Relaxed crystal structures

LiMg2Ru (Fm-3m), relaxed in r2SCAN:
{"group": "Fm-3m", "cell": {"a": 6.341}, "sites": [["Mg", "8c", 0.25, 0.25, 0.25], ["Ru", "4a", 0, 0, 0], ["Li", "4b", 0.5, 0.5, 0.5]]}

Sc2RuOs (Fm-3m), relaxed in r2SCAN:
{"group": "Fm-3m", "cell": {"a": 6.4}, "sites": [["Sc", "8c", 0.25, 0.25, 0.25], ["Ru", "4a", 0, 0, 0], ["Os", "4b", 0.5, 0.5, 0.5]]}

Mg2RuRh (Fm-3m), relaxed in PBEsol:
{"group": "Fm-3m", "cell": {"a": 6.181}, "sites": [["Mg", "8c", 0.25, 0.25, 0.25], ["Ru", "4a", 0, 0, 0], ["Rh", "4b", 0.5, 0.5, 0.5]]}

Mg2RuRh (Pmmn), relaxed in r2SCAN:
{"group": "Pmmn", "origin": 2, "cell": {"a": 4.455, "b": 6.091, "c": 4.449}, "sites": [["Mg", "4e", 0.25, 0.0005, 0.2123], ["Ru", "2a", 0.25, 0.25, 0.7025], ["Rh", "2b", 0.25, 0.75, 0.7063]]}

RuIrBe2 (Fm-3m), relaxed in r2SCAN:
{"group": "Fm-3m", "cell": {"a": 5.553}, "sites": [["Be", "8c", 0.25, 0.25, 0.25], ["Ru", "4a", 0, 0, 0], ["Ir", "4b", 0.5, 0.5, 0.5]]}

RuOsAl2 (Fm-3m), relaxed in PBEsol:
{"group": "Fm-3m", "cell": {"a": 5.97}, "sites": [["Al", "8c", 0.25, 0.25, 0.25], ["Ru", "4a", 0, 0, 0], ["Os", "4b", 0.5, 0.5, 0.5]]}

RuOsSi2 (Fm-3m), relaxed in PBEsol:
{"group": "Fm-3m", "cell": {"a": 5.845}, "sites": [["Si", "8c", 0.25, 0.25, 0.25], ["Ru", "4a", 0, 0, 0], ["Os", "4b", 0.5, 0.5, 0.5]]}

TcRuAl2 (Fm-3m), relaxed in PBEsol:
{"group": "Fm-3m", "cell": {"a": 5.999}, "sites": [["Al", "8c", 0.25, 0.25, 0.25], ["Ru", "4a", 0, 0, 0], ["Tc", "4b", 0.5, 0.5, 0.5]]}
